Relaxed crystal structures

Ba3TiTa4O15 (Pc), relaxed in r2SCAN:
{"group": "Pc", "cell": {"a": 3.979, "b": 12.619, "c": 12.558, "beta": 90.14}, "sites": [["Ba", "2a", 0, 0.0662, 0], ["Ba", "2a", 0.0001, 0.401, 0.3533], ["Ba", "2a", 0.0053, 0.2477, 0.6584], ["Ti", "2a", 0.4724, 0.1708, 0.4498], ["Ta", "2a", 0.4995, 0.325, 0.879], ["Ta", "2a", 0.5042, 0.4626, 0.5912], ["Ta", "2a", 0.5065, 0.0365, 0.7408], ["Ta", "2a", 0.4875, 0.2498, 0.1666], ["O", "2a", 0.0125, 0.0423, 0.7396], ["O", "2a", 0.0129, 0.3269, 0.8687], ["O", "2a", 0.0125, 0.4592, 0.5839], ["O", "2a", 0.011, 0.2488, 0.1624], ["O", "2a", 0.0267, 0.1737, 0.4552], ["O", "2a", 0.5125, 0.4649, 0.947], ["O", "2a", 0.5116, 0.031, 0.3809], ["O", "2a", 0.5133, 0.182, 0.8021], ["O", "2a", 0.5132, 0.3888, 0.7298], ["O", "2a", 0.5135, 0.3233, 0.5186], ["O", "2a", 0.5157, 0.1073, 0.5936], ["O", "2a", 0.5136, 0.0934, 0.1568], ["O", "2a", 0.5159, 0.2419, 0.0067], ["O", "2a", 0.5165, 0.405, 0.1728], ["O", "2a", 0.5169, 0.2513, 0.3195]]}

Sr3TiNb4O15 (Pc), relaxed in r2SCAN:
{"group": "Pc", "cell": {"a": 3.904, "b": 12.536, "c": 12.615, "beta": 90.23}, "sites": [["Sr", "2a", 0, 0.0315, 0], ["Sr", "2a", 0.0044, 0.2488, 0.631], ["Sr", "2a", 0.9981, 0.3797, 0.3448], ["Ti", "2a", 0.4897, 0.1768, 0.4281], ["Nb", "2a", 0.4777, 0.2418, 0.1351], ["Nb", "2a", 0.5063, 0.465, 0.5631], ["Nb", "2a", 0.5074, 0.0407, 0.724], ["Nb", "2a", 0.5107, 0.3318, 0.85], ["O", "2a", 0.0081, 0.0431, 0.6984], ["O", "2a", 0.0028, 0.2425, 0.124], ["O", "2a", 0.0082, 0.3296, 0.824], ["O", "2a", 0.0079, 0.4504, 0.5403], ["O", "2a", 0.0105, 0.1735, 0.4233], ["O", "2a", 0.5081, 0.1857, 0.7601], ["O", "2a", 0.5073, 0.0875, 0.1228], ["O", "2a", 0.5082, 0.0205, 0.3589], ["O", "2a", 0.5074, 0.4745, 0.9026], ["O", "2a", 0.5097, 0.1115, 0.5597], ["O", "2a", 0.5065, 0.2534, 0.2835], ["O", "2a", 0.5076, 0.3826, 0.6859], ["O", "2a", 0.5087, 0.3172, 0.4808], ["O", "2a", 0.5125, 0.404, 0.1324], ["O", "2a", 0.5094, 0.2472, -0.0307]]}

Ra3TiTa4O15 (Pc), relaxed in r2SCAN:
{"group": "Pc", "cell": {"a": 4.005, "b": 12.788, "c": 12.628, "beta": 90.05}, "sites": [["Ra", "2a", 0, 0.075, 0], ["Ra", "2a", -0.0005, 0.4098, 0.359], ["Ra", "2a", 0.0045, 0.25, 0.6665], ["Ti", "2a", 0.4715, 0.166, 0.4527], ["Ta", "2a", 0.4952, 0.3228, 0.8897], ["Ta", "2a", 0.4979, 0.4664, 0.6028], ["Ta", "2a", 0.5022, 0.0363, 0.7443], ["Ta", "2a", 0.4833, 0.2499, 0.1776], ["O", "2a", 0.0134, 0.0427, 0.7498], ["O", "2a", 0.0144, 0.3233, 0.8826], ["O", "2a", 0.0134, 0.4655, 0.6024], ["O", "2a", 0.0131, 0.2476, 0.1745], ["O", "2a", 0.031, 0.1724, 0.4634], ["O", "2a", 0.5133, 0.4581, 0.9641], ["O", "2a", 0.5104, 0.0336, 0.3866], ["O", "2a", 0.5138, 0.1799, 0.8164], ["O", "2a", 0.5139, 0.3937, 0.7463], ["O", "2a", 0.513, 0.332, 0.531], ["O", "2a", 0.5156, 0.1059, 0.6035], ["O", "2a", 0.5157, 0.0943, 0.1687], ["O", "2a", 0.517, 0.2436, 0.0199], ["O", "2a", 0.5172, 0.4016, 0.1858], ["O", "2a", 0.5193, 0.2503, 0.3308]]}

Sr3TiTa4O15 (Pc), relaxed in r2SCAN:
{"group": "Pc", "cell": {"a": 3.917, "b": 12.502, "c": 12.494, "beta": 89.86}, "sites": [["Sr", "2a", 0, 0.035, 0], ["Sr", "2a", 0.0027, 0.2489, 0.3669], ["Sr", "2a", 0.9993, 0.3789, 0.6578], ["Ti", "2a", 0.4829, 0.175, 0.5709], ["Ta", "2a", 0.4968, 0.2454, 0.8636], ["Ta", "2a", 0.5064, 0.3307, 0.1503], ["Ta", "2a", 0.5058, 0.4637, 0.4372], ["Ta", "2a", 0.5071, 0.0403, 0.2763], ["O", "2a", 0.0053, 0.2447, 0.8669], ["O", "2a", 0.008, 0.0437, 0.2954], ["O", "2a", 0.0071, 0.3307, 0.1691], ["O", "2a", 0.0073, 0.451, 0.4543], ["O", "2a", 0.0135, 0.1729, 0.5702], ["O", "2a", 0.5087, 0.0219, 0.6379], ["O", "2a", 0.5118, 0.1102, 0.4341], ["O", "2a", 0.507, 0.4746, 0.0917], ["O", "2a", 0.507, 0.3831, 0.3078], ["O", "2a", 0.5086, 0.2525, 0.7098], ["O", "2a", 0.5063, 0.0885, 0.8727], ["O", "2a", 0.5073, 0.187, 0.2337], ["O", "2a", 0.5084, 0.2464, 1.025], ["O", "2a", 0.5096, 0.3172, 0.5126], ["O", "2a", 0.5093, 0.4053, 0.8608]]}

Ba3HfTa4O15 (Pc), relaxed in r2SCAN:
{"group": "Pc", "cell": {"a": 3.995, "b": 12.711, "c": 12.732, "beta": 89.94}, "sites": [["Ba", "2a", 0, 0.0658, 0], ["Ba", "2a", -0.0047, 0.4364, 0.317], ["Ba", "2a", 0.004, 0.249, 0.6614], ["Hf", "2a", 0.5069, 0.174, 0.4455], ["Ta", "2a", 0.4778, 0.251, 0.165], ["Ta", "2a", 0.4971, 0.4623, 0.5845], ["Ta", "2a", 0.5009, 0.0375, 0.7406], ["Ta", "2a", 0.4986, 0.3225, 0.8779], ["O", "2a", 0.007, 0.1627, 0.4649], ["O", "2a", 0.0076, 0.4601, 0.5927], ["O", "2a", 0.0078, 0.3319, 0.8713], ["O", "2a", 0.007, 0.0458, 0.7462], ["O", "2a", 0.005, 0.2482, 0.1611], ["O", "2a", 0.5085, 0.3215, 0.5287], ["O", "2a", 0.507, 0.4675, 0.9477], ["O", "2a", 0.5086, 0.3976, 0.7362], ["O", "2a", 0.5061, 0.022, 0.3843], ["O", "2a", 0.5071, 0.1063, 0.6034], ["O", "2a", 0.5071, 0.1877, 0.8036], ["O", "2a", 0.5095, 0.4044, 0.1642], ["O", "2a", 0.5094, 0.095, 0.1651], ["O", "2a", 0.5098, 0.243, 0.0074], ["O", "2a", 0.508, 0.2668, 0.3162]]}

Ba3TiNb4O15 (Pc), relaxed in r2SCAN:
{"group": "Pc", "cell": {"a": 4.048, "b": 12.559, "c": 12.562, "beta": 90.29}, "sites": [["Ba", "2a", 0, 0.0604, 0], ["Ba", "2a", -0.0023, 0.3998, 0.348], ["Ba", "2a", 0.0058, 0.2472, 0.6534], ["Ti", "2a", 0.4783, 0.1734, 0.4466], ["Nb", "2a", 0.4869, 0.3259, 0.8751], ["Nb", "2a", 0.4908, 0.4619, 0.5861], ["Nb", "2a", 0.4896, 0.0362, 0.7379], ["Nb", "2a", 0.4806, 0.2482, 0.1609], ["O", "2a", 0.0274, 0.0405, 0.73], ["O", "2a", 0.0309, 0.327, 0.8619], ["O", "2a", 0.0309, 0.4581, 0.5761], ["O", "2a", 0.0281, 0.2475, 0.1549], ["O", "2a", 0.0416, 0.1762, 0.4478], ["O", "2a", 0.5278, 0.4659, 0.9379], ["O", "2a", 0.5226, 0.0313, 0.3742], ["O", "2a", 0.5284, 0.1813, 0.7923], ["O", "2a", 0.5271, 0.3883, 0.7216], ["O", "2a", 0.5306, 0.3228, 0.5106], ["O", "2a", 0.5271, 0.108, 0.5841], ["O", "2a", 0.5311, 0.0925, 0.1493], ["O", "2a", 0.5327, 0.2407, -0.0018], ["O", "2a", 0.5406, 0.4042, 0.1622], ["O", "2a", 0.5289, 0.2519, 0.3112]]}
